Relaxed structures from a DFT study of the aqueous equilibrium [Ti(OH)4(H2O)2] + C3H7NO2 ⇌ [Ti(C3H6NO2)(OH)3(H2O)] + 2 H2O; ligand, in any protonation state: β-alaninate

They can include metastable forms and fragments. Learned potentials proposed many of the starting structures.

A dissolved species (3 C, 11 H, 1 N, 6 O and 1 Ti atoms, singlet), relaxed in B3LYP-D4 in a continuum of water:
22
pbc="F F F"
Ti 1.233 -1.58 -0.853
N -0.957 1.881 -0.541
C -1.779 1.379 0.603
C -0.926 1.049 1.816
C 0.09 -0.065 1.6
O 1.055 -0.184 2.381
O -0.111 -0.832 0.592
H -0.39 2.693 -0.264
H -1.561 2.192 -1.31
H -2.326 0.5 0.241
H -2.503 2.165 0.852
H -1.596 0.731 2.632
H -0.394 1.94 2.184
O 2.515 -1.515 0.461
O 2.346 -2.185 -2.192
O 0.05 -3.023 -0.946
O 0.755 0.052 -1.696
H -0.3 1.154 -0.946
H 2.199 -1.135 1.316
H 2.099 -2.435 -3.095
H -0.656 -3.047 -0.281
H 1.157 0.263 -2.553

A dissolved species (3 C, 11 H, 1 N, 6 O and 1 Ti atoms, singlet), relaxed in B3LYP-D4 in a continuum of water:
22
pbc="F F F"
Ti 0.973 -0.345 1.002
N 0.247 -0.466 -1.126
C -0.994 0.225 -1.535
C -2.171 -0.151 -0.645
C -2.05 0.337 0.786
O -0.858 0.41 1.293
O -3.056 0.642 1.439
H 0.147 -1.469 -1.312
H 1.012 -0.153 -1.729
H -0.811 1.309 -1.49
H -1.236 -0.024 -2.581
H -2.275 -1.251 -0.607
H -3.105 0.24 -1.07
O 1.617 0.276 2.629
O 2.604 -0.796 0.249
O 0.372 -2.026 1.443
O 1.369 1.79 0.302
H 0.913 -2.807 1.247
H 1.947 1.882 -0.472
H 0.576 2.313 0.099
H 2.799 -1.108 -0.647
H 1.98 1.17 2.726

A dissolved species (3 C, 9 H, 1 N, 5 O and 1 Ti atoms, singlet), relaxed in B3LYP-D4 in a continuum of water:
19
pbc="F F F"
Ti -0.324 2.093 -0.83
N 0.071 -0.664 1.637
C -0.431 -1.678 0.659
C 0.478 -1.89 -0.548
C 0.502 -0.779 -1.584
O 0.602 0.429 -1.097
O 0.476 -1.016 -2.789
H -0.376 -0.804 2.551
H -0.138 0.329 1.359
H -1.441 -1.366 0.361
H -0.511 -2.626 1.205
H 0.17 -2.819 -1.046
H 1.519 -2.039 -0.208
O -1.751 2.136 -1.682
O -0.638 2.005 1.028
O 0.701 3.574 -1.345
H 1.085 -0.749 1.787
H -1.523 2.125 1.403
H 1.527 3.74 -0.863

A dissolved species (3 C, 13 H, 1 N, 7 O and 1 Ti atoms, singlet), relaxed in B3LYP-D4 in a continuum of water:
25
pbc="F F F"
Ti -1.963 0.773 -0.266
N 2.012 0.854 0.356
C 2.579 -0.232 -0.498
C 1.822 -1.552 -0.349
C 0.362 -1.414 -0.767
O -0.44 -0.978 0.125
O 0.031 -1.665 -1.95
H 1.9 0.545 1.33
H 1.066 1.213 0.011
H 3.628 -0.368 -0.205
H 2.552 0.131 -1.535
H 2.327 -2.292 -0.985
H 1.877 -1.89 0.697
O -0.356 1.805 -0.54
O -3.175 1.906 -0.118
O -2.223 0.054 -1.986
O -3.231 -0.892 0.582
O -1.413 0.774 1.966
H -0.414 2.77 -0.508
H 2.646 1.662 0.371
H -1.532 -0.619 -2.18
H -1.058 1.628 2.262
H -3.662 -0.696 1.429
H -2.672 -1.671 0.747
H -0.664 0.153 2.009

A dissolved species with 12 outer waters (3 C, 35 H, 1 N, 18 O and 1 Ti atoms, singlet), relaxed in B3LYP-D4 in a continuum of water:
58
pbc="F F F"
Ti 0.454 -1.888 0.298
N -1.44 1.762 0.554
C -2.463 1.289 1.53
C -1.831 0.799 2.823
C -0.863 -0.362 2.67
O 0.039 -0.526 3.52
O -1.017 -1.127 1.652
H -0.758 2.435 0.964
H -1.889 2.23 -0.241
H -3.042 0.497 1.038
H -3.136 2.13 1.742
H -2.638 0.459 3.494
H -1.313 1.616 3.348
O 1.624 -1.876 1.739
O 1.711 -2.292 -1.002
O -0.659 -3.336 0.053
O 0.079 -0.234 -0.549
H -0.864 0.972 0.156
H 1.198 -1.555 2.57
H 2.117 -1.538 -1.485
H -1.441 -3.468 0.644
H 0.799 0.038 -1.161
O 3.354 0.335 1.66
H 2.822 -0.49 1.586
H 2.905 0.825 2.388
O 0.857 3.22 1.378
H 0.937 4.185 1.41
H 1.523 2.914 0.709
O 1.799 1.708 3.542
H 1.407 2.293 2.856
H 1.148 0.985 3.656
O 2.708 2.109 -0.318
H 3.001 1.444 0.359
H 3.482 2.699 -0.465
O 0.582 -3.432 -3.342
H 0.988 -3.075 -2.522
H -0.376 -3.367 -3.166
O -4.459 -3.03 -0.771
H -3.695 -3.006 -1.398
H -4.924 -2.191 -0.91
O 4.893 3.765 -0.77
H 4.914 4.111 -1.676
H 4.894 4.556 -0.209
O -1.676 -0.276 -2.62
H -2.431 0.308 -2.456
H -1.129 -0.244 -1.793
O 0.398 0.702 -4.219
H -0.404 0.413 -3.724
H 0.239 1.633 -4.434
O -2.134 -3.004 -2.291
H -1.6 -3.141 -1.474
H -2.047 -2.04 -2.472
O 2.271 0.18 -2.244
H 2.492 0.975 -1.704
H 1.699 0.475 -2.99
O -2.97 -3.186 1.565
H -3.563 -3.071 0.784
H -2.578 -2.305 1.719

A dissolved species with 12 outer waters (3 C, 35 H, 1 N, 18 O and 1 Ti atoms, singlet), relaxed in B3LYP-D4 in a continuum of water:
58
pbc="F F F"
Ti 0.371 -2.448 0.445
N -1.996 0.882 0.614
C -2.842 0.361 1.728
C -2.028 0.121 2.992
C -0.866 -0.842 2.813
O 0.171 -0.706 3.508
O -1.005 -1.759 1.938
H -1.404 1.688 0.923
H -2.582 1.205 -0.163
H -3.319 -0.561 1.374
H -3.626 1.104 1.926
H -2.697 -0.315 3.753
H -1.649 1.065 3.408
O 1.702 -2.017 1.654
O 1.463 -3.117 -0.872
O -0.713 -3.993 0.56
O -0.294 -1.004 -0.528
H -1.351 0.148 0.221
H 1.36 -1.623 2.493
H 1.127 -3.251 -1.799
H -1.303 -4.007 1.33
H 0.272 -0.563 -1.218
O 0.471 5.458 1.088
H 1.248 5.274 0.504
H -0.155 5.946 0.532
O -1.097 0.29 -4.116
H -1.767 0.986 -4.041
H -1.506 -0.5 -3.701
O 2.65 4.662 -0.393
H 2.396 3.706 -0.461
H 2.695 4.98 -1.307
O -0.165 2.808 1.505
H -0.027 3.781 1.409
H 0.247 2.547 2.366
O 1.086 0.359 -2.411
H 1.196 1.147 -1.828
H 0.343 0.519 -3.036
O 3.29 0.043 0.538
H 3.443 -0.376 -0.341
H 2.739 -0.627 1.002
O -1.853 -1.955 -2.604
H -1.411 -1.603 -1.796
H -2.232 -2.817 -2.307
O 3.296 -1.266 -1.936
H 2.588 -0.681 -2.284
H 2.782 -1.999 -1.529
O 1.028 1.88 3.807
H 0.67 2.264 4.621
H 0.707 0.945 3.801
O 1.713 2.1 -0.389
H 1.008 2.274 0.281
H 2.284 1.394 0.009
O -2.45 -4.417 -1.541
H -3.324 -4.55 -1.144
H -1.834 -4.303 -0.774
O 0.478 -3.242 -3.416
H 1.025 -2.656 -3.96
H -0.353 -2.734 -3.248

A dissolved species with 12 outer waters (3 C, 35 H, 1 N, 18 O and 1 Ti atoms, singlet), relaxed in B3LYP-D4 in a continuum of water:
58
pbc="F F F"
Ti 0.005 -1.14 0.033
N -0.578 -1.525 -2.117
C -1.777 -0.895 -2.706
C -3.034 -1.13 -1.868
C -2.976 -0.458 -0.514
O -1.929 -0.648 0.202
O -3.921 0.248 -0.101
H -0.663 -2.543 -2.189
H 0.232 -1.272 -2.691
H -1.581 0.182 -2.8
H -1.951 -1.289 -3.719
H -3.167 -2.212 -1.695
H -3.914 -0.769 -2.414
O 0.434 -0.484 1.741
O 1.78 -1.236 -0.621
O -0.272 -2.864 0.493
O 0.021 0.906 -0.766
H 0.406 -3.453 0.928
H 0.843 1.249 -1.181
H -0.286 1.625 -0.155
H 1.973 -0.982 -1.553
H 0.847 0.397 1.891
O 1.704 1.953 2.189
H 2.08 2 3.08
H 2.429 1.634 1.598
O 1.635 -4.263 1.782
H 2.381 -3.991 1.197
H 1.648 -3.6 2.514
O 3.356 0.8 0.358
H 2.841 -0.004 0.089
H 4.264 0.503 0.514
O -6.24 0.741 -1.508
H -6.06 1.525 -2.047
H -5.39 0.56 -1.042
O 3.482 -3.254 -0.013
H 2.891 -2.489 -0.24
H 4.267 -2.856 0.392
O 0.773 4.305 -1.036
H 0.218 3.914 -0.325
H 1.212 5.064 -0.623
O -3.007 1.903 1.892
H -3.408 1.318 1.199
H -3.718 2.491 2.189
O 2.291 2.139 -1.824
H 2.828 1.851 -1.054
H 1.856 2.987 -1.564
O -1.631 0.072 3.561
H -0.931 -0.194 2.926
H -2.166 0.72 3.057
O 1.432 -2.196 3.607
H 2.271 -1.822 3.915
H 1.086 -1.542 2.946
O -0.61 2.883 0.951
H -1.472 2.606 1.345
H 0.098 2.622 1.577
O 2.064 -0.27 -3.2
H 2.17 0.659 -2.899
H 2.867 -0.476 -3.701

A dissolved species with 12 outer waters (3 C, 35 H, 1 N, 18 O and 1 Ti atoms, singlet), relaxed in B3LYP-D4 in a continuum of water:
58
pbc="F F F"
Ti -0.498 -0.469 0.493
N -2.09 -1.069 -0.975
C -3.481 -0.596 -0.845
C -4.03 -0.827 0.56
C -3.367 0.054 1.597
O -2.09 0.21 1.52
O -4.039 0.612 2.484
H -2.078 -2.093 -0.968
H -1.73 -0.792 -1.891
H -3.5 0.476 -1.087
H -4.126 -1.11 -1.575
H -3.867 -1.879 0.856
H -5.112 -0.646 0.579
O 0.711 0.476 1.549
O 0.64 -0.967 -0.932
O -0.481 -2.067 1.335
O -0.724 1.455 -0.646
H 0.215 -2.765 1.231
H 0.183 1.758 -0.906
H -1.089 2.186 -0.087
H 0.641 -1.903 -1.252
H 0.889 1.442 1.513
O 1.554 -3.83 0.934
H 2.358 -3.261 1.103
H 1.66 -4.625 1.477
O 3.75 -0.608 -3.359
H 3.784 -1.535 -3.64
H 2.809 -0.339 -3.477
O 3.21 -0.217 -0.617
H 2.268 -0.526 -0.686
H 3.572 -0.404 -1.511
O -2.745 2.878 3.281
H -3.236 2.04 3.078
H -3.421 3.506 3.576
O 1.886 2.294 -1.104
H 1.822 2.764 -0.245
H 2.433 1.502 -0.91
O 2.256 -0.762 3.366
H 2.762 -0.079 3.83
H 1.669 -0.266 2.733
O -1.626 1.203 -3.338
H -0.743 0.855 -3.576
H -1.507 1.411 -2.389
O 1.113 0.322 -3.296
H 1.36 1.213 -2.995
H 0.891 -0.144 -2.448
O 1.169 3.239 1.401
H 1.536 3.755 2.133
H 0.222 3.507 1.314
O 0.733 -3.605 -1.658
H 1.45 -3.792 -2.282
H 1.092 -3.849 -0.771
O 3.599 -2.138 1.386
H 3.21 -1.647 2.15
H 3.571 -1.486 0.647
O -1.507 3.514 0.965
H -2.01 3.322 1.803
H -1.915 4.302 0.575

A dissolved species with 12 outer waters (3 C, 37 H, 1 N, 19 O and 1 Ti atoms, singlet), relaxed in B3LYP-D4 in a continuum of water:
61
pbc="F F F"
Ti 1.752 0.236 -1.111
N -0.889 -1.549 1.416
C -0.062 -2.42 2.29
C 1.014 -3.189 1.513
C 1.951 -2.248 0.777
O 3.025 -1.875 1.303
O 1.547 -1.819 -0.362
H -1.622 -1.054 1.95
H -0.313 -0.784 0.973
H -0.732 -3.133 2.789
H 0.392 -1.779 3.057
H 1.581 -3.791 2.235
H 0.535 -3.862 0.787
O 3.406 0.298 -0.368
O 1.548 1.971 -1.73
O 2.041 -0.585 -2.809
O 0.639 0.519 0.457
O -0.603 -0.131 -2.089
H -1.373 -2.082 0.66
H 3.562 -0.421 0.296
H 1.142 2.078 -2.626
H 2.955 -0.852 -2.991
H 0.07 1.304 0.441
H -1.308 0.233 -1.503
H -0.799 -1.073 -2.196
O -0.658 3.242 -0.613
H 0.206 2.89 -0.932
H -0.501 3.671 0.266
O 2.975 -1.239 3.963
H 3.037 -1.604 3.048
H 2.386 -1.848 4.433
O -1.704 3.951 -3.057
H -2.65 3.74 -3.06
H -1.415 3.813 -2.124
O -0.298 4.268 1.874
H -0.903 4.987 2.108
H -0.528 3.52 2.489
O 0.49 -2.122 -4.371
H 1.048 -1.49 -3.842
H -0.276 -1.6 -4.655
O -0.804 2.133 3.482
H 0.057 1.658 3.38
H -1.471 1.57 3.027
O -2.439 1.209 -0.519
H -3.247 1.443 -1.002
H -1.862 2.018 -0.551
O -2.278 -2.936 -0.666
H -2.794 -2.287 -1.168
H -1.498 -3.149 -1.243
O 1.649 1.032 2.939
H 2.055 0.238 3.351
H 1.392 0.76 2.024
O -2.7 0.574 2.141
H -2.706 0.835 1.187
H -3.617 0.652 2.443
O 0.022 -3.481 -1.984
H 0.123 -3.092 -2.883
H 0.591 -2.918 -1.41
O -0.068 1.877 -3.996
H -0.698 2.594 -3.751
H -0.372 1.097 -3.485

A dissolved species with 12 outer waters (3 C, 37 H, 1 N, 19 O and 1 Ti atoms, singlet), relaxed in B3LYP-D4 in a continuum of water:
61
pbc="F F F"
Ti 1.4 0.723 -0.373
N -2.078 -1.272 0.955
C -1.515 -2.201 1.972
C -0.253 -2.925 1.493
C 0.869 -1.932 1.261
O 1.648 -1.629 2.198
O 0.916 -1.38 0.109
H -2.861 -0.743 1.379
H -1.395 -0.535 0.642
H -2.295 -2.935 2.215
H -1.306 -1.613 2.875
H 0.039 -3.638 2.277
H -0.462 -3.478 0.567
O 2.388 0.775 1.158
O 1.596 2.461 -0.906
O 2.565 -0.092 -1.631
O -0.409 0.869 0.302
O -0.103 0.545 -2.512
H -2.421 -1.79 0.117
H 2.326 -0.056 1.693
H 0.967 2.979 -1.477
H 2.853 -1.017 -1.465
H -0.941 1.647 0.033
H -0.95 0.929 -2.242
H -0.261 -0.43 -2.517
O -0.693 4.034 2.176
H 0.235 4.155 1.861
H -0.699 3.141 2.591
O -2.814 -2.827 -1.342
H -1.937 -2.667 -1.771
H -3.465 -2.423 -1.935
O -3.495 0.571 2.69
H -2.577 0.913 2.838
H -3.979 1.315 2.301
O 1.887 4.231 1.179
H 1.837 3.602 0.416
H 2.091 5.09 0.782
O 3.336 -2.814 -1.429
H 2.828 -3.021 -2.247
H 2.781 -3.143 -0.706
O -1.847 3.264 -0.151
H -2.811 3.344 -0.11
H -1.501 3.629 0.708
O -0.238 3.93 -2.246
H -0.929 3.749 -1.562
H -0.553 3.487 -3.049
O -0.87 1.364 2.92
H -0.6 1.117 1.996
H -0.331 0.794 3.515
O 0.69 -0.347 4.453
H 1.024 -0.911 3.718
H 0.152 -0.941 4.998
O 1.816 -2.975 -3.745
H 1.879 -3.585 -4.495
H 2.023 -2.069 -4.096
O 2.346 -0.364 -4.283
H 2.414 -0.175 -3.303
H 1.515 0.058 -4.548
O -0.32 -2.179 -2.176
H 0.133 -2.016 -1.313
H 0.356 -2.592 -2.759
